Relaxed surfaces of AlSiTe3 (R-3)

Miller indices refer to the conventional cell with roughly a = 6.8 Å, c = 22.0 Å. A slab's termination, or an adsorbate's site, needn't be the most stable one. Unless it was free, the lattice is the bulk crystal's, which may come from another functional.

A (0001) slab (4 Al, 4 Si and 12 Te atoms), relaxed in r2SCAN:
20
Lattice="6.8906 0 0 -3.4453 5.9674 0 0 0 25.1904" pbc="T T F"
Te 2.435 0.001 7.137
Te 5.672 2.108 7.137
Te 2.229 3.858 7.137
Si 0 0 7.772
Al 3.445 1.989 8.901
Al 0 3.978 8.899
Si 0 0 10.055
Te 1.217 2.114 10.67
Te -2.223 3.856 10.67
Te 1.006 5.964 10.67
Te 2.223 0.122 14.52
Te 5.673 1.864 14.52
Te 2.44 3.981 14.52
Si 0 3.978 15.135
Al 0 0 16.292
Al 3.445 1.989 16.289
Si 0 3.978 17.419
Te 4.662 0.12 18.054
Te 1.218 1.87 18.054
Te 4.456 3.977 18.054
